Relaxed structures: amorphous In56Sn25Zr19 oxide

A learned potential made each cell by melting and quenching, and DFT then relaxed it at 0 K.

A cell of the glass, with its volume free (In20O62Sn9Zr7), relaxed in r2SCAN+rVV10:
98
Lattice="10.8031 0 0 0 10.8031 0 0 0 10.8031" pbc="T T T"
O 2.501 3.925 0.214
O 6.47 8.761 0.178
Zr 6.966 1.916 0.34
O 8.348 0.414 0.421
O 10.127 5.948 0.453
O 4.996 2.704 0.847
In 9.297 4.126 0.949
O 5.789 0.415 1.247
O 1.355 8.228 1.163
In 1.195 5.94 1.334
O 2.891 0.75 1.402
Sn 4.053 4.465 1.468
O 9.127 8.4 1.577
O 0.015 0.5 1.829
In 7.336 9.705 1.786
In 3.323 9.429 1.864
O 8.013 2.711 2.015
O 4.588 7.844 1.96
O 0.311 3.967 2.176
In 1.347 2.095 2.327
O 5.764 5.107 2.308
O 2.906 5.834 2.461
In 0.167 9.296 2.472
Zr 4.531 1.502 2.702
O 3.221 3.152 2.779
O 8.636 5.202 2.879
O 0.228 6.427 3.278
Sn 7.069 3.909 3.366
In 5.415 6.834 3.513
O 6.985 8.226 3.469
O 7.633 0.045 3.605
In 8.905 7.197 3.583
O 2.101 8.993 3.603
O 4.634 10.395 3.599
O 5.809 2.461 3.824
O 2.582 1.198 3.978
Zr 10.401 4.395 4.076
O 0.162 2.304 4.243
O 9.863 8.972 4.161
In 9.157 1.206 4.34
In 2.022 6.585 4.393
O 8.558 3.242 4.784
O 6.562 5.284 4.818
Sn 2.927 10.287 4.945
O 1.401 4.54 5.04
Zr 6.309 9.964 4.963
O 4.015 6.65 5.083
Zr 2.143 2.656 5.47
O 9.572 5.789 5.468
O 4.38 9.273 5.838
O 1.221 10.391 6.022
O 9.114 0.108 6.147
O 3.94 3.372 6.078
O 6.996 8.588 6.076
In 10.433 9.115 6.128
In 4.989 5.112 6.227
O 1.13 7.322 6.229
O 3.431 0.982 6.378
In 7.989 4.635 6.354
O 6.371 0.684 6.452
O 1.157 2.248 7.148
In 3.716 7.932 7.207
O 9.311 7.809 7.291
Zr 4.94 2.001 7.443
O 6.373 3.574 7.386
O 6.685 6.063 7.397
Sn 10.652 6.227 7.396
Sn 7.971 0.578 7.744
O 3.82 5.96 7.727
In 2.006 0.34 7.87
O 9.369 4.641 7.931
Sn 7.306 7.921 7.902
O 1.156 4.828 8.235
O 2.229 9.052 8.165
In 10.691 3.105 8.589
O 5.311 8.223 8.608
O 9.556 1.281 8.684
O 7.623 9.72 8.721
O 3.894 3.155 8.834
O 4.081 0.586 8.874
O 6.549 1.37 9.102
Zr 2.922 4.931 9.174
In 6.686 4.964 9.197
O 0.201 7.235 9.183
O 7.899 6.872 9.587
In 5.562 10.133 9.7
O 1.373 0.943 9.752
Sn 1.686 8.461 9.969
O 10.568 9.498 10.175
O 2.625 6.641 10.315
In 3.235 1.828 10.418
O 7.659 3.743 10.438
O 4.939 5.365 10.387
Sn 9.471 7.694 10.481
Sn 10.265 0.68 10.598
O 3.553 9.229 10.588
O 10.453 2.735 10.664
In 4.847 7.433 10.729

A cell of the glass, with its volume free (In20O62Sn9Zr7), relaxed in r2SCAN+rVV10:
98
Lattice="10.8734 0 0 0 10.8734 0 0 0 10.8734" pbc="T T T"
O 9.752 4.584 0.177
O 6.149 1.435 0.305
O 3.428 1.509 0.291
O 8.835 10.411 0.292
O 2.232 7.054 0.401
O 7.349 7.237 0.367
O 3.306 9.554 0.491
In 5.717 5.789 0.606
O 10.399 7.241 0.623
O 0.557 9.767 0.816
In 7.35 2.873 1.022
In 2.87 3.366 1.006
In 4.866 0.003 1.068
O 0.816 1.561 1.14
In 8.754 6.049 1.424
In 7.712 9.055 1.608
In 10.735 3.344 1.682
O 1.422 4.792 1.722
In 10.176 0.339 1.93
In 1.384 8.16 1.903
O 7.076 4.682 1.96
O 9.053 2.248 2.181
O 4.725 6.565 2.331
O 6.024 9.776 2.568
O 4.079 3.593 2.783
O 4.008 0.777 2.918
O 8.118 7.451 2.882
O 9.729 4.944 2.985
O 8.83 10.222 3.113
O 6.686 2.048 3.173
In 4.759 8.336 3.398
O 2.663 8.812 3.462
O 0.282 7.468 3.576
O 0.641 2.932 3.725
In 8.229 3.556 3.801
Sn 4.507 5.275 3.811
O 0.87 10.775 3.815
In 0.917 4.978 3.974
Sn 4.918 2.239 4.117
In 7.313 0.175 4.256
Sn 2.895 10.735 4.321
In 9.184 6.65 4.417
O 2.775 5.475 4.71
O 7.662 5.274 4.863
In 0.006 1.499 5.039
O 4.63 9.735 4.957
O 8.814 1.945 5.118
O 5.396 4.023 5.082
O 5.119 6.833 5.14
Zr 0.637 8.782 5.13
O 3.508 1.513 5.392
O 10.408 5.277 5.54
O 6.165 1.372 5.695
O 7.309 9.509 5.748
O 9.799 7.815 6.103
O 2.145 9.916 6.071
O 10.355 10.408 6.071
O 1.473 7.326 6.235
Zr 6.49 5.464 6.465
Zr 5.357 8.729 6.545
O 1.201 1.63 6.724
In 3.174 6.041 6.757
In 7.821 2.096 6.963
Zr 8.829 9.381 7.11
In 4.584 1.096 7.206
Sn 0.164 6.149 7.219
O 1.641 4.699 7.291
O 6.729 7.291 7.344
O 7.674 4.141 7.456
O 4.856 4.961 7.646
O 3.896 7.769 7.666
Sn 1.103 10.698 7.655
O 5.274 10.139 7.866
O 8.274 0.348 8.021
O 10.158 3.171 8.034
O 3.467 2.525 8.339
Sn 1.319 2.959 8.299
O 10.71 9.343 8.34
O 6.149 1.983 8.455
O 9.972 5.856 8.875
O 1.496 6.877 8.911
O 8.426 8.613 8.925
O 2.449 9.964 9.008
Sn 5.095 3.592 9.107
O 0.949 1.137 9.236
Sn 8.847 4.087 9.224
In 6.552 8.019 9.432
Zr 3.094 8.091 9.644
Sn 7.42 0.545 9.845
O 6.871 4.491 9.992
O 1.519 3.918 10.102
O 4.831 7.165 10.122
O 8.481 2.273 10.167
In 10.05 8.88 10.226
Zr 0.771 5.788 10.503
O 6.309 9.83 10.517
Zr 1.96 0.259 10.782
O 4.367 4.319 10.798

A cell of the glass, with its volume free (In20O62Sn9Zr7), relaxed in r2SCAN+rVV10:
98
Lattice="10.9367 0 0 0 10.9367 0 0 0 10.9367" pbc="T T T"
In 3.104 1.456 0.098
O 7.57 10.448 0.238
In 8.493 8.551 0.422
In 0.849 4.095 0.719
O 9.692 4.245 0.708
Sn 6.212 6.583 0.717
O 8.353 6.481 0.944
O 0.234 6.595 0.854
Sn 6.232 0.859 1.104
O 3.477 8.496 1.124
O 10.292 9.176 1.134
O 2.062 10.912 1.444
In 4.125 3.963 1.604
In 2.131 7.055 1.604
O 2.208 2.812 1.655
O 6.646 8.251 1.704
O 4.614 1.959 1.89
O 5.825 5.132 1.983
Zr 9.739 5.755 2.415
O 3.098 5.515 2.471
O 5.356 10.458 2.545
Sn 3.269 9.6 2.735
O 10.502 0.675 2.814
O 6.936 1.721 2.833
O 0.377 4.609 2.826
In 1.474 1.35 2.989
In 10.363 9.416 3.183
O 1.583 8.442 3.254
O 8.233 9.932 3.397
In 8.679 1.08 3.57
Sn 6.447 9.049 3.617
O 8.326 5.342 3.739
In 4.969 1.188 3.838
O 10.039 7.301 3.914
O 4.489 8.382 3.939
O 3.014 0.23 4.002
In 2.162 4.623 4.042
In 6.18 5.46 4.018
O 4.378 4.427 4.488
O 1.863 2.643 4.573
O 6.929 7.356 4.61
O 0.024 9.875 5.097
In 0.883 7.939 5.339
O 5.716 10.28 5.434
O 1.412 5.861 5.452
Zr 8.709 6.639 5.484
O 8.731 1.489 5.564
O 4.647 2.001 5.646
O 6.914 4.253 5.725
In 4.406 8.322 6.046
O 9.558 4.733 6.128
O 8.599 8.891 6.27
Zr 2.296 1.871 6.36
Zr 4.981 4.042 6.413
O 2.411 8.816 6.424
O 4.991 6.394 6.496
In 9.772 10.749 6.565
Zr 8.361 3.19 6.779
O 10.464 7.11 6.899
Sn 5.568 0.604 7.017
O 0.638 3.071 7.09
Sn 0.411 5.117 7.059
O 0.968 0.422 7.238
O 3.182 3.391 7.259
O 3.603 0.551 7.437
O 7.81 6.547 7.443
O 6.296 2.455 7.515
O 9.216 1.545 7.987
Sn 8.835 8.173 8.116
O 4.375 9.06 8.127
Sn 2.432 9.929 8.108
O 1.944 5.948 8.17
O 5.028 4.709 8.401
In 5.917 6.605 8.419
O 6.707 10.806 8.487
O 8.246 3.888 8.685
O 9.538 9.963 8.71
In 0.3 1.84 8.831
O 10.686 5.043 9.045
In 3.033 4.395 9.156
O 1.34 8.732 9.409
In 6.235 3.372 9.508
O 7.289 8.242 9.53
O 2.003 0.32 9.635
Sn 8.387 0.571 9.586
Zr 0.834 6.788 9.706
O 9.691 7.277 9.732
In 5.513 9.408 9.857
O 1.609 2.975 9.982
Zr 8.933 5.233 10.091
O 6.827 5.318 10.205
O 4.989 7.295 10.235
O 10.218 0.968 10.471
O 4.316 3.258 10.529
O 4.821 0.203 10.737
O 7.241 1.988 10.651
O 2.257 5.573 10.775
In 0.605 10.28 10.888

A cell of the glass, with its volume free (In20O62Sn9Zr7), relaxed in r2SCAN+rVV10:
98
Lattice="10.9379 0 0 0 10.9379 0 0 0 10.9379" pbc="T T T"
In 5.81 8.625 0.112
In 1.184 2.324 0.193
O 7.372 0.949 0.422
O 0.132 4.192 0.354
In 1.36 5.849 0.641
O 8 4.861 0.73
O 7.583 7.828 0.697
O 9.738 9.687 0.725
Zr 7.057 3.054 0.824
O 2.135 0.472 0.918
O 4.666 10.241 0.879
O 10.377 1.494 1.546
O 5.151 7.422 1.714
O 2.152 3.167 1.811
O 5.617 4.339 1.904
In 6.868 6.18 1.857
In 0.151 8.729 1.959
O 2.283 8.998 1.996
O 2.974 5.759 2.197
O 0.429 6.76 2.348
O 4.49 1.808 2.437
Zr 3.251 0.166 2.515
In 9.035 0.318 2.683
O 7.786 2.466 2.66
Zr 3.785 3.935 2.747
Sn 3.564 7.652 2.913
In 0.597 2.476 3.166
O 7.169 10.782 3.489
O 10.427 4.249 3.567
O 7.646 5.202 3.632
O 4.187 9.565 3.608
O 10.187 9.679 3.557
In 6.124 1.575 3.704
O 1.943 0.917 3.937
O 7.592 7.883 3.864
In 0.874 5.705 4.099
Zr 8.704 3.539 4.307
O 9.797 1.656 4.372
O 2.011 3.608 4.422
In 6.089 9.288 4.407
O 5.122 7.23 4.511
O 4.4 4.645 4.631
O 2.484 7.048 4.558
In 9.355 8.378 4.947
Sn 6.872 6.328 5.009
O 4.522 1.811 5.094
O 6.924 2.808 5.199
O 10.594 6.791 5.476
Sn 2.577 1.925 5.622
Sn 3.836 6.283 5.851
Sn 5.257 3.384 6.148
O 8.91 4.113 6.249
O 8.839 9.937 6.172
In 10.021 0.842 6.264
O 5.979 9.83 6.411
O 5.852 5.359 6.488
O 7.925 7.113 6.478
O 3.096 0.301 6.856
O 0.944 2.153 6.855
O 3.414 3.326 7.024
O 0.513 10.539 7.023
O 2.459 5.816 7.228
In 9.631 5.928 7.152
O 4.653 7.561 7.259
O 8.399 1.239 7.508
Zr 4.288 9.766 7.707
Sn 7.595 10.22 7.73
O 2.448 8.503 7.758
O 5.908 3.05 8.011
In 7.982 3.21 8
In 1.557 3.998 8.056
Sn 0.555 8.88 8.055
In 6.507 6.612 8.186
O 9.972 7.74 8.292
Zr 1.705 0.746 8.494
O 10.641 4.697 8.498
O 8.125 5.323 8.717
O 5.933 10.752 8.711
Zr 3.249 6.84 8.967
O 7.219 8.373 9.046
O 9.027 10.147 9.188
O 3.474 0.019 9.336
In 4.292 3.757 9.289
O 2.483 2.504 9.373
O 5.01 5.76 9.351
O 0.068 1.584 9.519
O 4.338 8.543 9.62
O 0.973 10.019 9.615
O 2.533 5.048 9.801
O 8.531 2.964 10.081
Sn 8.988 8.347 10.224
Sn 9.491 4.861 10.267
In 5.317 0.719 10.442
In 9.342 0.838 10.49
O 2.013 7.532 10.484
O 5.299 2.723 10.739
O 10.072 6.749 10.767
In 2.676 9.549 10.801

A cell of the glass, with its volume free (In22O65Sn9Zr7), relaxed in r2SCAN+rVV10:
103
Lattice="11.1381 0 0 0 11.1381 0 0 0 11.1381" pbc="T T T"
In 3.227 10.472 0.034
In 5.782 3.624 0.3
O 4.544 1.965 0.383
O 5.767 5.739 0.411
In 9.546 8.234 0.38
In 1.021 2.816 0.537
O 10.955 4.615 0.525
Zr 6.69 10.983 0.665
O 3.706 7.258 0.823
O 8.223 9.771 0.813
O 8.081 1.434 0.935
In 9.915 0.25 0.999
O 2.258 1.003 1.235
Sn 1.73 7.608 1.236
O 4.908 10.087 1.242
O 8.409 6.626 1.269
O 2.021 9.559 1.426
O 2.537 3.744 1.741
O 10.89 7.495 1.761
O 11.014 1.811 1.993
Sn 3.779 2.256 2.232
In 9.947 5.471 2.263
In 5.147 6.679 2.32
O 5.647 3.264 2.392
O 10.737 10.244 2.559
O 6.43 0.312 2.748
Sn 1.431 11.077 2.834
O 8.952 3.684 2.941
Zr 7.518 2.118 3.046
O 1.944 6.828 3.018
O 3.549 0.629 3.415
Sn 4.885 10.276 3.405
O 6.664 5.705 3.528
In 2.307 4.819 3.557
O 4.604 8.311 3.569
Sn 10.563 2.652 3.784
O 0.276 4.475 3.82
O 4.194 5.592 3.769
O 9.107 1.189 3.89
In 10.107 8.729 3.891
O 9.751 6.566 4.101
O 3.629 3.12 4.205
O 1.016 1.373 4.345
O 2.056 9.829 4.299
O 8.019 8.706 4.354
Zr 5.571 4.233 4.557
O 6.553 2.492 4.682
In 2.794 7.792 4.694
In 7.825 6.633 4.924
O 0.584 8.06 5.338
O 10.36 10.205 5.425
O 5.027 10.322 5.399
In 2.818 1.776 5.501
O 2.143 5.799 5.55
In 0.051 6.108 5.68
O 10.091 2.865 5.849
In 9.487 0.838 5.925
In 6.885 9.556 5.898
O 7.151 4.695 6.065
Zr 1.036 9.949 6.188
O 7.65 0.267 6.467
O 4.621 4.273 6.511
O 6.827 7.536 6.569
O 2.533 0.157 6.651
O 9.395 6.166 6.823
O 2.869 8.659 6.807
O 1.999 2.986 7.026
In 8.958 4.101 7.071
In 2.77 4.877 7.347
O 10.981 0.558 7.538
O 4.869 1.279 7.696
Zr 3.999 10.309 7.71
Sn 6.105 4.124 7.8
O 5.954 9.898 7.908
O 0.954 5.994 7.982
O 7.5 2.671 8.129
Zr 8.069 7.389 8.105
O 8.945 9.116 8.052
Sn 6.782 0.646 8.217
O 0.647 9.229 8.157
In 0.642 2.268 8.458
O 3.614 6.343 8.585
Zr 2.019 7.755 8.589
O 7.437 5.35 8.685
O 10.183 3.728 8.777
Sn 10.199 10.389 8.885
O 8.616 0.508 9.223
O 2.968 0.212 9.344
In 3.842 2.076 9.441
O 5.014 3.815 9.434
O 3.555 8.9 9.492
O 1.996 3.144 9.799
In 11.104 5.484 9.79
O 6.787 7.593 9.829
O 9.4 6.779 9.86
O 6.055 0.563 10.075
In 8.884 2.452 10.089
In 4.734 7.175 10.14
O 10.789 1.565 10.427
O 1.249 7.185 10.451
Sn 7.659 5.91 10.725
O 10.633 9.882 10.737
O 7.809 3.927 11.048

A cell of the glass, with its volume free (In20O62Sn9Zr7), relaxed in r2SCAN+rVV10:
98
Lattice="10.8875 0 0 0 10.8875 0 0 0 10.8875" pbc="T T T"
Sn 3.655 5.158 0.135
Zr 8.859 6.899 0.066
O 8.974 0.735 0.376
O 7.46 8.378 0.645
O 4.326 1.142 0.65
O 7.324 2.97 0.788
O 1.806 5.388 0.87
O 7.531 5.741 0.93
O 10.082 3.039 1.159
O 4.39 6.653 1.214
In 10.565 10.62 1.243
O 4.209 3.628 1.29
O 6.553 10.602 1.46
O 0.896 8.59 1.649
O 10.106 6.231 1.665
In 2.779 7.752 1.755
O 3.474 9.755 1.757
In 0.475 4.419 2.242
In 6.074 5.704 2.305
Zr 4.848 0.279 2.447
In 8.409 2.895 2.541
Sn 7.246 9.026 2.544
O 9.195 9.345 2.822
O 0.514 0.388 3.003
Sn 10.584 7.608 3.024
O 5.553 2.042 3.185
In 3.774 3.152 3.284
O 6.313 7.502 3.417
O 1.768 3.205 3.486
O 1.165 6.176 3.601
O 8.327 1.145 3.693
O 10.019 3.752 3.741
O 7.322 4.423 3.8
O 4.61 5.007 3.77
In 2.075 10.036 3.77
O 3.145 8.078 3.906
O 6.07 10.111 3.927
O 3.662 0.467 4.242
O 9.123 6.933 4.278
Zr 9.932 0.102 4.391
O 0.354 8.906 4.378
Sn 8.982 5.029 4.835
In 5.016 8.475 4.93
In 6.576 1.15 4.956
Sn 2.581 6.326 5.043
In 0.856 3.086 5.453
Zr 5.732 4.942 5.549
O 10.619 1.336 5.739
O 4.462 6.632 5.78
O 5.724 2.923 5.872
O 2.451 4.528 5.92
O 9.355 9.783 5.943
O 1.832 10.261 5.897
In 8.411 7.867 6.127
O 7.572 5.71 6.209
O 6.637 8.706 6.212
O 10.157 4.338 6.316
In 0.473 8.722 6.514
Zr 3.348 0.363 6.628
O 7.934 1.521 6.577
O 1.929 7.252 6.707
O 5.527 0.476 6.89
O 2.256 2.121 6.882
O 4.114 9.231 6.895
O 10.036 7.118 7.018
O 5.058 4.83 7.441
In 9.343 0.321 7.543
Sn 6.5 2.29 7.752
In 3.277 3.776 7.849
In 9.255 5.302 7.932
Sn 5.927 9.487 7.914
In 3.456 7.469 8.086
O 0.176 9.939 8.226
O 7.592 3.879 8.49
O 7.881 9.892 8.502
O 2.952 0.24 8.614
O 5.423 7.587 8.649
O 4.791 2.482 8.831
O 10.089 1.772 8.875
In 6.337 5.714 8.85
In 1.233 1.343 9.015
O 8.123 6.687 9.063
O 2.923 5.65 9.156
O 1.893 3.288 9.453
O 7.183 1.511 9.603
O 9.789 4.525 9.824
O 10.873 6.97 9.798
O 5.559 10.122 9.787
In 0.889 5.105 9.856
O 2.6 8.434 9.912
Sn 0.602 8.874 9.891
Sn 8.926 2.674 10.327
O 5.407 4.636 10.301
In 3.547 10.33 10.462
Zr 7.632 10.264 10.504
O 1.216 10.769 10.682
Zr 5.531 2.592 10.765
O 9.673 9.098 10.778
